Relaxed structures from a DFT study of atomic F adsorbed on Si-terminated tetragonal MoSi2(112)

They can include metastable forms and reference structures, such as a clean host or a free molecule. Learned potentials proposed many of the starting structures, and made any amorphous part.

A slab (FMo24Si60), relaxed in rev-vdW-DF2 with the first 48 atoms held:
85
Lattice="12.8556 0 0 -3.222 9.6417 0 0 0 22.5" pbc="T T F"
Si 3.178 3.18 6
Si 9.606 3.18 6
Si -0.039 6.394 6
Si 6.389 6.394 6
Si 3.172 9.608 6
Si 9.6 9.608 6
Si 5.609 2.397 6.673
Si 12.036 2.397 6.673
Si 2.392 5.611 6.673
Si 8.82 5.611 6.673
Si -0.825 8.825 6.673
Si 5.603 8.825 6.673
Mo 1.581 1.583 7.321
Mo 8.009 1.583 7.321
Mo 4.793 4.797 7.321
Mo 11.22 4.797 7.321
Mo 1.576 8.011 7.321
Mo 8.004 8.011 7.321
Si 3.982 0.769 7.968
Si 10.41 0.769 7.968
Si 0.765 3.983 7.968
Si 7.193 3.983 7.968
Si 3.977 7.197 7.968
Si 10.404 7.197 7.968
Si 3.196 3.199 8.641
Si 9.624 3.199 8.641
Si -0.02 6.413 8.641
Si 6.407 6.413 8.641
Si 3.191 9.627 8.641
Si 9.619 9.627 8.641
Mo 5.597 2.385 9.289
Mo 12.024 2.385 9.289
Mo 2.38 5.599 9.289
Mo 8.808 5.599 9.289
Mo -0.836 8.813 9.289
Mo 5.591 8.813 9.289
Si 1.57 1.571 9.937
Si 7.997 1.571 9.937
Si 4.781 4.785 9.937
Si 11.209 4.785 9.937
Si 1.564 7.999 9.937
Si 7.992 7.999 9.937
Si 4 0.787 10.609
Si 10.428 0.787 10.609
Si 0.784 4.001 10.609
Si 7.212 4.001 10.609
Si 3.995 7.215 10.609
Si 10.423 7.215 10.609
Mo 3.189 3.189 11.264
Mo 9.623 3.186 11.256
Mo -0.027 6.404 11.261
Mo 6.397 6.408 11.259
Mo 3.184 9.619 11.263
Mo 9.611 9.617 11.262
Si 5.613 2.402 11.847
Si 12.032 2.406 11.845
Si 2.391 5.619 11.844
Si 8.825 5.617 11.842
Si -0.828 8.832 11.846
Si 5.601 8.834 11.843
Si 1.591 1.568 12.725
Si 4.81 4.775 12.741
Si 11.228 4.784 12.734
Si 1.589 7.996 12.726
Si 8.01 7.997 12.725
Si 8.01 1.578 12.762
Mo 7.232 4.011 13.149
Mo 4.022 0.806 13.166
Mo 10.449 0.805 13.167
Mo 0.809 4.02 13.166
Mo -2.411 7.234 13.172
Mo 4.019 7.236 13.171
Si 3.226 3.129 13.86
Si 9.642 3.151 13.859
Si 0.003 6.354 13.86
Si 6.427 6.352 13.861
Si 3.198 9.592 13.851
Si 9.639 9.568 13.863
Si -0.593 2.288 14.311
Si 2.637 5.487 14.307
Si 8.977 5.53 14.305
Si -0.582 8.718 14.309
Si 5.798 8.738 14.309
Si 5.824 2.316 14.447
F 5.755 2.35 16.074

A slab (FMo24Si60), relaxed in rev-vdW-DF2 with the first 48 atoms held:
85
Lattice="12.8556 0 0 -3.222 9.6417 0 0 0 22.5" pbc="T T F"
Si 3.178 3.18 6
Si 9.606 3.18 6
Si -0.039 6.394 6
Si 6.389 6.394 6
Si 3.172 9.608 6
Si 9.6 9.608 6
Si 5.609 2.397 6.673
Si 12.036 2.397 6.673
Si 2.392 5.611 6.673
Si 8.82 5.611 6.673
Si -0.825 8.825 6.673
Si 5.603 8.825 6.673
Mo 1.581 1.583 7.321
Mo 8.009 1.583 7.321
Mo 4.793 4.797 7.321
Mo 11.22 4.797 7.321
Mo 1.576 8.011 7.321
Mo 8.004 8.011 7.321
Si 3.982 0.769 7.968
Si 10.41 0.769 7.968
Si 0.765 3.983 7.968
Si 7.193 3.983 7.968
Si 3.977 7.197 7.968
Si 10.404 7.197 7.968
Si 3.196 3.199 8.641
Si 9.624 3.199 8.641
Si -0.02 6.413 8.641
Si 6.407 6.413 8.641
Si 3.191 9.627 8.641
Si 9.619 9.627 8.641
Mo 5.597 2.385 9.289
Mo 12.024 2.385 9.289
Mo 2.38 5.599 9.289
Mo 8.808 5.599 9.289
Mo -0.836 8.813 9.289
Mo 5.591 8.813 9.289
Si 1.57 1.571 9.937
Si 7.997 1.571 9.937
Si 4.781 4.785 9.937
Si 11.209 4.785 9.937
Si 1.564 7.999 9.937
Si 7.992 7.999 9.937
Si 4 0.787 10.609
Si 10.428 0.787 10.609
Si 0.784 4.001 10.609
Si 7.212 4.001 10.609
Si 3.995 7.215 10.609
Si 10.423 7.215 10.609
Mo 3.187 3.192 11.26
Mo 9.616 3.19 11.268
Mo -0.029 6.4 11.252
Mo 6.4 6.404 11.263
Mo 3.184 9.617 11.257
Mo 9.609 9.615 11.261
Si 5.604 2.405 11.846
Si 12.05 2.364 11.836
Si 2.391 5.627 11.845
Si 8.783 5.628 11.831
Si -0.81 8.824 11.846
Si 5.602 8.835 11.848
Si -1.586 4.819 12.607
Si 8.032 1.581 12.67
Si 4.797 4.785 12.734
Si 1.568 1.582 12.772
Si 1.577 8.009 12.785
Si 8.027 7.994 12.751
Mo 4.02 0.804 13.159
Mo 10.447 0.81 13.173
Mo 0.797 4.027 13.165
Mo 7.23 4.011 13.174
Mo -2.402 7.222 13.161
Mo 4.022 7.234 13.164
Si 3.21 3.155 13.857
Si 6.446 6.329 13.874
Si -0.002 6.419 13.852
Si 3.232 9.584 13.852
Si 9.586 9.639 13.875
Si 11.833 2.704 14.238
Si 9.241 5.297 14.193
Si 5.811 2.286 14.312
Si 2.554 5.552 14.314
Si 5.867 8.672 14.309
Si -0.841 8.929 14.318
Si 9.338 2.873 14.38
F 9.026 2.563 15.958
